Relaxed structures from a DFT study of interstitial H in amorphous In-Zn oxide (In:Zn = 1:2)

They can include metastable forms and reference structures, such as a clean host or a free molecule. Learned potentials proposed many of the starting structures, and made any amorphous part.

A periodic cell (HIn24O84Zn48, charge +1), relaxed in r2SCAN:
157
Lattice="12.4378 0 0 0 12.4378 0 0 0 12.4378" pbc="T T T"
O 12.42 1.979 0.109
In 2.265 2.311 0.091
O 2.066 0.156 0.236
In 11.438 8.292 0.2
In 12.394 12.204 0.184
O 10.299 12.023 0.474
O 6.486 0.883 0.702
O 4.539 10.674 0.914
Zn 8.395 1.519 1.021
O 7.645 10.1 1.025
Zn 10.366 5.391 1.128
O 8.543 4.65 1.428
Zn 6.311 11.499 1.377
Zn 5.887 2.934 1.452
O 3.75 3.014 1.486
O 9.813 7.39 1.554
Zn 2.915 11.612 1.625
O 1.701 5.967 1.68
Zn 1.704 7.983 1.773
Zn 11.794 2.463 1.889
In 3.738 5.268 1.938
O 4.538 7.504 1.866
O 12.259 8.449 2.107
H 5.495 7.479 2.162
O 10.063 1.642 2.251
Zn 7.313 5.81 2.255
O 11.261 4.342 2.412
O 5.699 4.782 2.406
Zn 4.057 9.336 2.396
O 2.187 9.87 2.401
O 12.294 11.938 2.376
In 8.505 8.934 2.498
Zn 10.263 12.124 2.461
O 7.449 2.409 2.61
O 1.151 2.596 2.727
O 6.971 7.583 2.858
Zn 0.337 10.158 3.002
In 9.212 3.461 3.103
Zn 11.055 7.376 3.212
O 6.128 12.046 3.246
O 3.03 0.342 3.258
In 0.773 4.816 3.314
Zn 1.034 0.667 3.379
O 9.179 10.792 3.419
In 3.226 2.535 3.591
O 2.901 4.714 3.85
Zn 6.501 1.444 3.955
Zn 4.482 11.724 4.125
O 4.721 9.633 4.177
O 9.534 7.983 4.254
Zn 5.979 4.644 4.385
O 8.058 4.969 4.376
O 12.228 6.441 4.366
O 5.19 2.809 4.453
Zn 6.018 8.21 4.477
Zn 7.366 11.273 4.507
O 11.933 9.729 4.739
O 9.916 2.731 4.941
O 2.528 7.763 4.958
O 5.369 6.468 5.143
Zn 8.417 6.723 5.137
O 0.449 0.703 5.206
Zn 0.665 8.151 5.177
In 9.852 9.842 5.238
O 0.326 3.985 5.273
Zn 3.384 6.063 5.273
O 7.435 9.505 5.274
Zn 11.76 2.265 5.416
O 7.341 0.538 5.479
Zn 9.179 1.101 5.617
O 2.826 2.136 5.735
Zn 12.219 11.431 5.834
In 3.425 9.487 5.854
Zn 8.433 3.878 6.016
O 4.123 11.702 5.987
O 10.146 11.911 5.966
Zn 2.366 0.243 6.061
O 1.68 10.72 6.096
Zn 4.634 2.919 6.342
In 11.785 5.555 6.326
O 6.429 4.223 6.704
In 1.686 3.536 6.831
O 3.483 4.745 6.828
O 7.786 7.103 6.937
O 12.384 7.499 6.896
O 9.926 4.89 7.003
Zn 6.018 6.151 6.963
O 8.459 2.331 7.273
In 7.325 9.275 7.346
O 9.709 9.47 7.323
O 11.89 2.45 7.379
Zn 7.083 0.838 7.472
O 2.596 8.611 7.67
O 5.154 9.703 7.668
O 5.101 1.563 7.766
O 12.089 11.535 7.9
O 0.736 5.143 7.99
O 7.656 11.447 7.975
In 4.611 11.832 8.009
Zn 11.244 8.473 8.05
In 9.856 11.606 8.065
Zn 8.855 6.05 8.236
In 1.524 10.408 8.202
Zn 1.352 7.077 8.255
In 10.119 3.111 8.375
O 2.54 12.287 8.382
In 6.667 3.406 8.613
In 0.203 1.001 8.671
O 1.815 2.516 8.717
Zn 3.788 5.439 8.652
O 5.35 6.761 8.674
O 10.216 7.112 9.118
In 4.053 8.448 9.114
O 10.298 1.067 9.194
Zn 3.682 2.229 9.16
O 0.275 9.091 9.313
O 4.751 3.922 9.45
O 8.336 4.467 9.37
O 7.484 8.942 9.443
O 7.085 1.643 9.583
Zn 0.858 3.998 9.634
O 2.637 6.658 9.693
Zn 9.386 8.739 9.767
Zn 7.009 10.861 9.772
O 9.962 10.63 9.946
O 11.341 3.887 9.982
O 5.229 11.664 10.075
Zn 6.531 7.369 10.182
O 2.813 10.225 10.235
Zn 11.851 10.701 10.177
Zn 8.791 1.072 10.402
Zn 11.098 5.87 10.352
O 0.473 12.372 10.454
Zn 2.508 12.262 10.595
O 5.104 8.603 10.934
O 3.706 1.464 10.966
Zn 1.454 9.11 11.094
O 7.757 12.019 11.105
In 5.854 1.067 11.186
O 1.743 4 11.349
Zn 4.902 4.423 11.301
Zn 4.445 10.403 11.445
Zn 11.043 2.72 11.489
O 12.37 6.824 11.484
In 8.11 4.326 11.603
O 7.056 6.283 11.653
O 9.585 8.696 11.726
O 9.165 2.432 11.828
O 9.823 5.589 11.762
In 1.867 6.04 11.767
O 6.274 3.29 11.934
O 12.403 10.073 12.017
In 9.04 10.719 12.016
O 3.954 5.668 12.279
Zn 8.617 7.139 12.288
Zn 4.373 7.585 12.337
O 2.409 8.046 12.367

A periodic cell (HIn24O84Zn48, charge +1), relaxed in HSE06:
157
Lattice="12.4378 0 0 0 12.4378 0 0 0 12.4378" pbc="T T T"
O 12.422 1.985 0.117
In 2.265 2.312 0.067
O 2.063 0.173 0.232
In 11.451 8.306 0.194
In 12.407 12.21 0.184
O 10.333 11.991 0.466
O 6.482 0.884 0.685
O 4.542 10.682 0.91
Zn 8.376 1.551 1.012
O 7.675 10.119 1.036
Zn 10.345 5.408 1.161
Zn 5.878 2.955 1.449
O 8.535 4.655 1.446
Zn 6.312 11.504 1.382
O 3.714 3.013 1.483
O 9.818 7.404 1.555
Zn 2.916 11.621 1.618
O 1.691 5.952 1.684
Zn 1.7 7.973 1.764
Zn 11.788 2.468 1.893
In 3.712 5.252 1.928
O 4.532 7.503 1.856
O 12.259 8.448 2.095
O 10.045 1.641 2.237
H 5.479 7.477 2.152
Zn 7.29 5.809 2.26
O 11.254 4.337 2.423
O 5.67 4.791 2.403
Zn 4.062 9.341 2.377
O 2.191 9.866 2.389
O 12.306 11.944 2.374
Zn 10.272 12.12 2.446
In 8.505 8.935 2.498
O 7.438 2.421 2.606
O 1.125 2.602 2.783
O 6.972 7.595 2.856
Zn 0.341 10.156 2.99
In 9.206 3.452 3.104
Zn 11.058 7.4 3.223
O 3.031 0.349 3.257
In 0.761 4.809 3.324
O 6.121 12.038 3.257
Zn 1.037 0.666 3.399
O 9.182 10.785 3.424
In 3.21 2.538 3.595
O 2.889 4.712 3.84
Zn 6.499 1.441 3.947
Zn 4.474 11.721 4.137
O 9.524 7.994 4.25
O 4.689 9.623 4.178
O 5.178 2.805 4.439
Zn 5.973 4.64 4.376
O 8.053 4.96 4.383
O 12.203 6.421 4.374
Zn 6.008 8.222 4.471
Zn 7.381 11.28 4.507
O 11.922 9.72 4.727
O 9.919 2.722 4.931
O 2.502 7.752 4.97
O 5.373 6.468 5.142
Zn 8.415 6.723 5.13
O 0.453 0.702 5.226
Zn 0.636 8.131 5.183
In 9.852 9.842 5.236
O 0.346 3.993 5.296
Zn 3.391 6.06 5.259
O 7.426 9.511 5.29
Zn 11.774 2.279 5.43
O 7.353 0.55 5.471
Zn 9.188 1.099 5.634
O 2.833 2.137 5.736
In 3.365 9.491 5.816
Zn 12.206 11.432 5.84
Zn 8.447 3.874 6.02
O 4.093 11.657 5.996
O 10.147 11.901 5.977
Zn 2.36 0.244 6.087
O 1.648 10.708 6.104
Zn 4.649 2.903 6.336
In 11.802 5.539 6.345
O 6.433 4.205 6.722
In 1.715 3.543 6.83
O 3.491 4.747 6.825
O 7.794 7.102 6.936
O 12.385 7.478 6.909
O 9.945 4.885 7.008
Zn 6.034 6.142 6.955
O 8.466 2.334 7.285
O 9.719 9.469 7.312
O 11.87 2.449 7.394
In 7.343 9.279 7.353
Zn 7.083 0.842 7.464
O 2.628 8.64 7.666
O 5.205 9.727 7.728
O 5.102 1.52 7.753
O 12.091 11.543 7.915
O 0.761 5.136 7.984
O 7.683 11.458 7.97
In 4.605 11.808 8.012
Zn 11.251 8.468 8.053
In 9.863 11.597 8.069
Zn 8.877 6.052 8.23
Zn 1.371 7.085 8.25
In 1.529 10.413 8.201
In 10.116 3.109 8.381
O 2.55 12.273 8.37
In 6.679 3.414 8.625
Zn 3.803 5.441 8.65
In 0.172 1.005 8.672
O 1.809 2.497 8.696
O 5.355 6.763 8.665
Zn 3.684 2.213 9.143
O 10.219 7.121 9.13
In 4.078 8.451 9.096
O 10.288 1.066 9.19
O 0.289 9.103 9.301
O 4.756 3.91 9.439
O 8.335 4.47 9.373
O 7.494 8.946 9.442
O 7.066 1.658 9.595
Zn 0.854 3.978 9.618
O 2.647 6.666 9.686
Zn 9.386 8.747 9.78
Zn 7.01 10.876 9.752
O 9.976 10.628 9.941
O 11.338 3.884 9.977
O 5.233 11.677 10.082
Zn 6.528 7.38 10.181
O 2.818 10.244 10.24
Zn 11.862 10.707 10.178
Zn 8.778 1.081 10.399
Zn 11.088 5.87 10.369
O 0.469 12.395 10.453
Zn 2.499 12.268 10.583
O 5.087 8.589 10.928
O 3.708 1.472 10.96
Zn 1.473 9.118 11.089
O 7.772 12.011 11.098
In 5.848 1.064 11.183
O 1.739 3.998 11.34
Zn 4.885 4.399 11.295
Zn 4.457 10.395 11.437
Zn 11.041 2.721 11.49
O 12.366 6.82 11.501
In 8.108 4.338 11.605
O 7.081 6.296 11.644
O 9.604 8.712 11.737
O 9.159 2.446 11.819
O 9.825 5.57 11.779
In 1.858 6.032 11.761
O 6.281 3.307 11.942
O 12.422 10.076 12.011
In 9.048 10.726 12.013
O 3.936 5.646 12.277
Zn 8.646 7.141 12.283
Zn 4.355 7.56 12.325
O 2.399 8.024 12.359

A periodic cell (HIn24O84Zn48, charge +1), relaxed in r2SCAN:
157
Lattice="12.4378 0 0 0 12.4378 0 0 0 12.4378" pbc="T T T"
O 12.401 2.005 0.08
In 2.226 2.335 0.096
Zn 4.922 7.369 0.065
In 11.456 8.292 0.191
In 12.396 12.213 0.163
O 2.063 0.2 0.252
O 10.291 12.11 0.435
O 6.489 0.887 0.723
O 4.584 10.719 0.864
Zn 8.372 1.584 1.042
Zn 10.288 5.465 1.137
O 7.679 10.064 1.057
Zn 6.372 11.496 1.403
Zn 5.84 2.921 1.485
O 3.69 3.045 1.494
O 8.497 4.692 1.475
O 9.87 7.446 1.552
Zn 1.701 8.313 1.568
Zn 2.992 11.705 1.606
Zn 11.74 2.481 1.856
Zn 7.082 5.969 1.86
In 3.734 5.345 2.022
O 4.519 7.467 1.982
O 12.267 8.56 2.1
Zn 4.059 9.341 2.218
O 10.018 1.703 2.272
O 1.759 6.394 2.276
O 12.277 11.989 2.341
O 11.238 4.372 2.378
O 5.683 4.771 2.384
O 2.208 10.036 2.395
Zn 10.254 12.176 2.428
O 7.422 2.432 2.638
In 8.543 8.989 2.614
O 1.079 2.6 2.752
Zn 0.324 10.238 3.034
O 7.249 7.433 3.122
In 9.158 3.529 3.164
H 2 6.772 3.159
Zn 11.117 7.431 3.211
O 3.059 0.372 3.266
Zn 1.051 0.658 3.349
O 6.149 12.053 3.274
In 0.656 4.712 3.438
O 9.232 10.881 3.425
In 3.217 2.527 3.615
Zn 5.464 7.755 3.796
O 2.812 4.637 3.853
Zn 6.482 1.453 3.98
O 4.708 9.554 4.085
Zn 4.482 11.644 4.08
Zn 6.073 4.571 4.316
O 9.642 8.036 4.278
O 12.171 6.403 4.42
O 5.172 2.802 4.455
O 8.074 4.881 4.514
Zn 7.352 11.334 4.581
O 11.955 9.742 4.752
Zn 8.217 6.847 4.865
O 2.488 7.659 4.87
O 9.94 2.704 5.003
O 5.251 6.291 5.05
O 0.502 0.643 5.184
Zn 0.641 8.15 5.172
Zn 3.306 5.945 5.325
O 7.679 9.676 5.349
In 9.863 9.877 5.289
Zn 9.224 1.018 5.445
Zn 11.787 2.173 5.396
O 0.251 3.953 5.367
O 7.37 0.648 5.54
O 2.833 2.115 5.77
In 3.446 9.413 5.769
Zn 12.264 11.398 5.872
O 4.153 11.617 5.948
Zn 2.423 0.197 6.03
O 10.219 11.941 6.009
Zn 8.423 3.897 6.131
O 1.715 10.644 6.072
Zn 4.664 2.917 6.37
In 11.735 5.573 6.392
O 6.313 4.193 6.785
O 3.405 4.698 6.845
Zn 6.026 6.159 6.846
O 7.77 7.109 6.804
In 1.65 3.475 6.886
O 12.426 7.502 6.907
O 9.945 4.845 7.19
In 7.341 9.242 7.32
O 12.04 2.294 7.368
O 9.777 9.492 7.403
O 8.403 2.553 7.534
Zn 7.136 0.953 7.563
O 2.697 8.559 7.616
O 5.224 9.71 7.704
O 5.102 1.486 7.769
O 12.141 11.464 7.937
O 0.698 5.11 8.033
O 7.676 11.517 8.018
In 4.664 11.8 7.975
Zn 11.304 8.485 8.077
In 9.87 11.625 8.095
Zn 8.825 6.166 8.199
Zn 1.404 7.039 8.188
In 1.606 10.34 8.173
In 10.315 2.985 8.306
O 2.536 12.284 8.301
In 0.448 0.885 8.647
Zn 3.835 5.404 8.607
O 5.346 6.729 8.583
In 6.668 3.593 8.75
O 1.854 2.524 8.805
Zn 3.734 2.159 9.134
O 10.256 7.124 9.113
In 4.147 8.415 9.102
O 10.298 1.048 9.238
O 0.354 9.059 9.331
O 7.492 8.846 9.428
O 4.667 3.892 9.499
O 7.691 5.231 9.637
O 2.682 6.66 9.609
O 7.045 1.779 9.673
Zn 0.834 3.983 9.692
Zn 9.405 8.775 9.731
Zn 7.022 10.8 9.757
O 11.293 3.885 9.996
O 9.987 10.662 9.976
Zn 6.626 7.091 10.109
Zn 11.882 10.7 10.136
O 5.241 11.631 10.077
O 2.88 10.242 10.19
Zn 8.752 1.099 10.401
Zn 11.032 5.867 10.392
O 0.556 12.333 10.472
Zn 2.59 12.226 10.669
O 5.155 8.459 10.944
O 3.722 1.46 10.986
Zn 1.49 9.197 11.061
O 7.739 12.009 11.092
In 5.852 1.011 11.206
O 1.797 4.069 11.371
Zn 4.618 4.227 11.384
Zn 4.53 10.267 11.42
Zn 10.969 2.689 11.486
In 1.964 6.166 11.547
O 12.343 6.675 11.623
In 7.984 4.41 11.742
O 9.626 8.741 11.696
O 9.088 2.506 11.819
O 9.672 5.681 11.752
O 6.186 3.347 11.997
O 12.414 10.084 12.007
In 9.057 10.747 12.026
O 6.871 6.51 12.184
Zn 8.589 7.303 12.34
O 2.419 8.077 12.278
O 3.888 5.656 12.362

A periodic cell (HIn24O84Zn48, charge +1), relaxed in HSE06:
157
Lattice="12.4378 0 0 0 12.4378 0 0 0 12.4378" pbc="T T T"
O 12.401 2 0.083
In 2.219 2.343 0.076
Zn 4.917 7.348 0.054
In 11.469 8.302 0.178
In 12.408 12.209 0.159
O 2.064 0.213 0.262
O 10.319 12.07 0.421
O 6.497 0.884 0.71
O 4.577 10.729 0.87
Zn 8.356 1.614 1.033
O 7.703 10.087 1.062
Zn 10.272 5.465 1.152
Zn 6.368 11.5 1.411
O 3.65 3.049 1.497
Zn 5.833 2.952 1.492
O 8.489 4.684 1.48
O 9.871 7.444 1.549
Zn 1.697 8.288 1.577
Zn 2.978 11.705 1.623
Zn 7.069 5.966 1.849
Zn 11.73 2.482 1.851
In 3.705 5.339 2.011
O 4.496 7.457 1.972
O 12.258 8.545 2.085
Zn 4.063 9.339 2.191
O 9.999 1.697 2.259
O 1.739 6.378 2.298
O 12.283 11.988 2.335
O 11.229 4.364 2.384
O 5.654 4.789 2.383
O 2.206 10.018 2.405
Zn 10.253 12.166 2.404
O 7.409 2.445 2.639
In 8.543 8.994 2.6
O 1.044 2.599 2.804
Zn 0.307 10.227 3.011
O 7.244 7.445 3.105
In 9.152 3.518 3.164
H 1.979 6.756 3.179
Zn 11.094 7.429 3.203
O 3.054 0.37 3.287
O 6.137 12.043 3.292
Zn 1.04 0.656 3.366
O 9.22 10.884 3.429
In 0.634 4.702 3.456
In 3.2 2.527 3.616
O 2.796 4.628 3.839
Zn 5.454 7.739 3.775
Zn 6.479 1.451 3.974
O 4.668 9.528 4.076
Zn 4.485 11.636 4.114
Zn 6.07 4.567 4.306
O 9.618 8.058 4.259
O 5.158 2.798 4.441
O 12.104 6.369 4.43
O 8.074 4.871 4.513
Zn 7.371 11.347 4.588
O 11.923 9.732 4.729
O 2.41 7.613 4.832
Zn 8.214 6.848 4.851
O 9.949 2.694 4.994
O 5.246 6.291 5.048
Zn 0.556 8.109 5.149
O 0.503 0.64 5.202
Zn 3.309 5.926 5.302
In 9.848 9.882 5.284
Zn 11.805 2.188 5.42
O 0.276 3.961 5.396
O 7.678 9.697 5.389
O 7.381 0.666 5.532
Zn 9.237 1.01 5.45
In 3.291 9.395 5.632
O 2.838 2.117 5.77
Zn 12.232 11.399 5.872
Zn 2.413 0.196 6.033
O 4.103 11.525 5.972
O 10.219 11.932 6.024
Zn 8.45 3.895 6.133
O 1.647 10.623 6.058
Zn 4.676 2.91 6.362
In 11.755 5.552 6.425
O 6.316 4.185 6.795
O 3.41 4.708 6.845
Zn 6.046 6.155 6.836
O 7.787 7.106 6.801
In 1.679 3.482 6.893
O 0.003 7.481 6.913
O 9.967 4.835 7.201
O 12.04 2.289 7.392
In 7.412 9.24 7.351
O 9.795 9.491 7.392
Zn 7.146 0.957 7.562
O 8.408 2.566 7.556
O 2.79 8.612 7.569
O 5.096 1.457 7.76
O 0.728 5.112 8.036
O 5.396 9.824 7.951
O 12.149 11.469 7.955
O 7.74 11.557 8.034
In 4.633 11.805 7.988
Zn 11.315 8.479 8.07
In 9.89 11.624 8.115
Zn 8.846 6.167 8.202
Zn 1.429 7.07 8.184
In 1.625 10.338 8.152
In 10.318 2.971 8.317
O 2.517 12.279 8.256
In 0.473 0.879 8.637
Zn 3.856 5.426 8.6
O 5.36 6.751 8.568
O 1.867 2.517 8.791
In 6.682 3.607 8.753
Zn 3.752 2.179 9.141
O 10.276 7.126 9.118
In 4.196 8.447 9.084
O 10.286 1.054 9.258
O 0.396 9.056 9.296
O 7.541 8.818 9.447
O 4.682 3.911 9.493
O 7.701 5.226 9.641
O 2.7 6.697 9.594
O 7.012 1.807 9.689
Zn 0.83 3.965 9.68
Zn 6.949 10.796 9.7
Zn 9.437 8.772 9.761
O 11.293 3.876 9.991
O 10.031 10.647 9.976
Zn 6.639 7.101 10.105
Zn 11.922 10.705 10.124
O 5.196 11.692 10.123
O 2.884 10.263 10.181
Zn 8.714 1.091 10.386
Zn 11.034 5.859 10.404
O 0.574 12.357 10.472
Zn 2.599 12.235 10.693
O 5.148 8.463 10.948
O 3.712 1.5 10.998
Zn 1.519 9.197 11.052
O 7.728 11.976 11.056
In 5.844 1.015 11.214
O 1.778 4.079 11.367
Zn 4.631 4.225 11.381
Zn 4.536 10.27 11.422
Zn 10.966 2.648 11.458
In 1.966 6.171 11.518
O 12.352 6.693 11.611
In 7.994 4.409 11.743
O 9.64 8.756 11.723
O 9.081 2.507 11.804
O 9.673 5.67 11.758
O 6.198 3.371 12.018
O 0.005 10.08 11.994
In 9.052 10.756 12.001
O 6.881 6.518 12.184
Zn 8.608 7.298 12.338
O 2.406 8.06 12.281
O 3.87 5.644 12.357

A periodic cell (HIn24O84Zn48, charge -1), relaxed in r2SCAN:
157
Lattice="12.4378 0 0 0 12.4378 0 0 0 12.4378" pbc="T T T"
O 12.329 2.05 0.028
In 2.195 2.374 0.101
Zn 4.41 7.521 0.111
O 2.399 7.932 0.096
In 12.292 12.293 0.115
In 11.599 8.199 0.218
O 1.988 0.27 0.265
O 10.178 12.157 0.401
O 6.588 0.866 0.668
O 4.647 10.828 0.897
Zn 8.45 1.519 0.993
O 7.705 10.042 0.969
Zn 10.284 5.422 1.123
Zn 5.886 2.905 1.442
O 8.469 4.694 1.428
Zn 6.459 11.501 1.4
O 3.739 2.922 1.512
O 9.93 7.436 1.533
O 1.599 5.673 1.611
Zn 3.094 11.889 1.575
Zn 7.029 5.994 1.712
Zn 11.712 2.487 1.825
In 3.667 5.154 1.934
O 2.115 10.137 1.862
Zn 1.907 7.604 2.017
O 4.122 7.426 2.109
O 0.054 8.277 2.146
Zn 3.92 9.427 2.124
O 10.018 1.674 2.264
O 5.669 4.771 2.283
O 12.206 11.913 2.28
O 11.168 4.327 2.399
Zn 10.208 12.143 2.416
In 8.495 8.95 2.537
O 7.424 2.419 2.609
O 1.106 2.529 2.627
Zn 0.362 10.121 2.808
O 7.111 7.456 3.021
In 9.139 3.526 3.132
Zn 0.996 0.616 3.217
Zn 11.072 7.387 3.219
O 3.052 0.318 3.347
In 0.682 4.721 3.305
O 6.183 12.075 3.258
O 9.171 10.837 3.373
In 3.194 2.49 3.63
O 2.803 4.61 3.841
Zn 5.312 7.758 3.776
O 4.592 9.613 3.901
Zn 6.488 1.472 3.972
Zn 4.56 11.592 4.115
Zn 6.05 4.574 4.219
O 9.558 8.018 4.223
O 5.159 2.81 4.442
O 12.188 6.368 4.36
O 8.042 4.896 4.45
O 11.938 9.735 4.603
Zn 7.371 11.357 4.598
Zn 8.093 6.861 4.812
O 2.47 7.673 4.796
O 9.942 2.714 4.952
O 5.23 6.219 4.973
O 0.49 0.631 5.061
Zn 0.636 8.152 5.097
In 9.819 9.874 5.23
Zn 11.779 2.164 5.317
O 0.297 3.92 5.271
Zn 3.269 5.942 5.251
O 7.629 9.683 5.362
O 7.321 0.654 5.54
Zn 9.175 1.102 5.589
Zn 12.246 11.389 5.729
Zn 2.446 0.106 5.798
O 2.834 2.048 5.76
In 3.545 9.295 5.793
O 10.173 11.942 5.944
O 1.762 10.618 5.963
O 4.221 11.533 6.008
Zn 8.384 3.95 6.091
H 5.129 8.413 6.247
In 11.783 5.533 6.33
Zn 4.658 2.966 6.358
In 1.639 3.434 6.845
O 6.327 4.251 6.763
O 3.397 4.69 6.822
Zn 5.9 6.243 6.838
O 7.711 7.084 6.769
O 0.023 7.463 6.829
O 9.95 4.847 7.105
O 12.028 2.285 7.293
In 7.215 9.185 7.313
O 9.75 9.47 7.316
O 8.444 2.466 7.376
Zn 7.118 0.898 7.57
O 2.714 8.64 7.725
O 5.061 1.543 7.781
O 12.147 11.508 7.765
Zn 11.242 8.441 7.913
O 0.714 5.105 7.993
O 7.749 11.515 7.993
In 4.578 11.879 8.047
In 1.508 10.337 8.073
In 9.917 11.558 8.064
In 10.297 2.994 8.223
Zn 8.772 6.135 8.15
O 5.378 9.92 8.306
Zn 1.289 7.17 8.357
O 2.507 12.163 8.485
Zn 3.764 5.465 8.598
In 0.322 0.868 8.669
In 6.645 3.555 8.683
O 5.316 6.781 8.674
O 1.804 2.459 8.76
O 10.231 7.086 9.017
O 0.271 8.986 9.118
O 10.341 1.051 9.184
Zn 3.679 2.212 9.167
In 4.04 8.442 9.291
O 4.657 3.924 9.423
O 7.562 8.775 9.434
O 7.085 1.756 9.6
Zn 0.842 3.987 9.627
O 7.828 5.034 9.554
Zn 6.885 10.779 9.648
O 2.629 6.649 9.69
Zn 9.466 8.75 9.699
O 11.293 3.877 9.898
O 10.141 10.603 9.939
Zn 6.557 7.219 10.233
Zn 12.046 10.425 10.242
O 5.182 11.827 10.169
Zn 8.774 1.03 10.346
Zn 11.024 5.855 10.282
O 0.471 12.253 10.466
O 2.838 10.268 10.647
Zn 2.565 12.255 10.649
O 3.687 1.551 11.019
O 7.769 11.919 10.968
O 5.143 8.507 11.097
In 5.861 1.119 11.195
O 1.796 4.017 11.292
Zn 4.677 4.277 11.287
Zn 10.934 2.749 11.408
Zn 4.66 10.414 11.443
O 12.319 6.671 11.479
In 8.01 4.389 11.662
O 9.763 5.589 11.721
In 1.864 6.075 11.702
O 9.764 8.701 11.676
O 9.077 2.474 11.754
O 6.188 3.311 11.932
In 9.093 10.694 11.921
O 7.011 6.44 12.063
Zn 8.713 7.25 12.24
Zn 1.873 9.735 12.242
O 12.38 10.101 12.169
O 3.939 5.633 12.296

A periodic cell (HIn24O84Zn48, charge -1), relaxed in HSE06:
157
Lattice="12.4378 0 0 0 12.4378 0 0 0 12.4378" pbc="T T T"
O 12.321 2.038 0.042
In 2.196 2.369 0.072
Zn 4.412 7.487 0.083
O 2.406 7.914 0.053
In 12.305 12.285 0.115
In 11.568 8.216 0.186
O 1.992 0.281 0.263
O 10.209 12.113 0.399
O 6.579 0.856 0.672
O 4.657 10.812 0.911
Zn 8.429 1.545 0.988
O 7.74 10.058 0.986
Zn 10.255 5.446 1.152
O 8.457 4.696 1.449
Zn 6.462 11.496 1.422
O 3.691 2.926 1.513
Zn 5.868 2.93 1.458
O 9.925 7.462 1.521
O 1.579 5.665 1.617
Zn 3.091 11.876 1.563
Zn 7.004 5.996 1.704
Zn 11.694 2.481 1.83
In 3.635 5.147 1.929
Zn 1.878 7.599 1.942
O 2.12 10.118 1.851
O 4.104 7.427 2.09
O 0.039 8.282 2.102
Zn 3.92 9.42 2.137
O 9.995 1.65 2.277
O 5.632 4.787 2.288
O 12.217 11.907 2.274
O 11.148 4.32 2.409
Zn 10.211 12.104 2.399
In 8.502 8.951 2.541
O 7.411 2.428 2.607
O 1.063 2.533 2.695
Zn 0.362 10.111 2.795
O 7.111 7.465 3.018
In 9.133 3.512 3.131
Zn 0.991 0.609 3.231
Zn 11.09 7.43 3.228
O 3.046 0.318 3.338
In 0.663 4.718 3.31
O 6.184 12.05 3.295
O 9.172 10.815 3.406
In 3.165 2.494 3.632
Zn 5.293 7.732 3.748
O 2.785 4.609 3.831
O 4.577 9.595 3.928
Zn 6.48 1.461 3.96
Zn 4.539 11.585 4.119
Zn 6.037 4.553 4.213
O 9.546 8.012 4.217
O 5.135 2.788 4.42
O 12.19 6.37 4.361
O 8.035 4.858 4.451
O 11.942 9.702 4.591
Zn 7.374 11.354 4.646
Zn 8.093 6.827 4.78
O 2.499 7.681 4.87
O 9.942 2.698 4.965
O 5.222 6.211 4.963
O 0.488 0.619 5.074
Zn 0.655 8.145 5.112
Zn 3.268 5.925 5.249
Zn 11.812 2.182 5.332
O 0.311 3.937 5.29
In 9.814 9.833 5.268
Zn 9.246 1.013 5.435
O 7.381 0.701 5.52
O 7.652 9.707 5.457
Zn 12.244 11.367 5.731
Zn 2.436 0.109 5.803
O 2.825 2.053 5.759
In 3.54 9.313 5.805
O 10.209 11.904 5.928
O 1.755 10.615 5.971
O 4.212 11.521 6.021
Zn 8.426 3.93 6.086
In 11.813 5.537 6.341
H 5.214 8.461 6.258
Zn 4.659 2.946 6.353
O 7.697 7.019 6.734
O 6.287 4.203 6.766
O 3.389 4.689 6.826
Zn 5.895 6.156 6.82
O 0.062 7.444 6.842
In 1.651 3.437 6.856
O 9.986 4.858 7.102
O 12.039 2.291 7.308
In 6.967 9.024 7.256
O 9.871 9.488 7.332
Zn 7.157 0.978 7.549
O 8.405 2.598 7.498
O 2.755 8.675 7.732
O 5.069 1.525 7.779
O 12.165 11.525 7.78
Zn 11.309 8.431 7.947
O 0.731 5.093 7.996
O 7.798 11.651 8.016
Zn 8.803 6.153 8.135
In 1.523 10.354 8.069
In 9.926 11.557 8.052
In 4.576 11.901 8.059
In 10.318 3 8.222
O 5.346 9.959 8.332
Zn 1.327 7.177 8.351
O 2.519 12.159 8.496
Zn 3.771 5.471 8.595
O 5.293 6.815 8.617
In 0.32 0.871 8.677
In 6.671 3.603 8.704
O 1.81 2.448 8.757
O 10.242 7.1 9.023
O 0.329 9.01 9.134
O 10.348 1.07 9.183
Zn 3.697 2.227 9.168
In 4.032 8.455 9.321
O 7.531 8.751 9.332
O 4.669 3.941 9.428
Zn 0.828 3.967 9.619
O 7.738 5.166 9.587
Zn 9.424 8.789 9.622
Zn 6.919 10.812 9.574
O 7.056 1.824 9.659
O 2.639 6.655 9.693
O 11.283 3.88 9.901
O 10.139 10.617 9.93
Zn 6.581 7.151 10.177
Zn 12.039 10.448 10.228
O 5.195 11.838 10.181
Zn 8.748 1.035 10.313
Zn 11.006 5.862 10.301
O 0.48 12.27 10.471
Zn 2.576 12.248 10.645
O 2.875 10.269 10.666
O 3.699 1.57 11.023
O 7.775 11.91 10.963
O 5.164 8.485 11.083
In 5.862 1.114 11.209
O 1.764 4.012 11.296
Zn 4.681 4.257 11.298
Zn 10.93 2.725 11.396
Zn 4.702 10.403 11.447
O 12.312 6.674 11.494
O 9.742 8.706 11.63
In 8.002 4.399 11.688
O 9.747 5.581 11.736
In 1.85 6.064 11.687
O 9.069 2.485 11.754
In 9.095 10.696 11.907
O 6.195 3.33 11.97
O 7.004 6.447 12.09
Zn 8.709 7.257 12.225
Zn 1.872 9.718 12.224
O 12.386 10.095 12.151
O 3.91 5.607 12.297
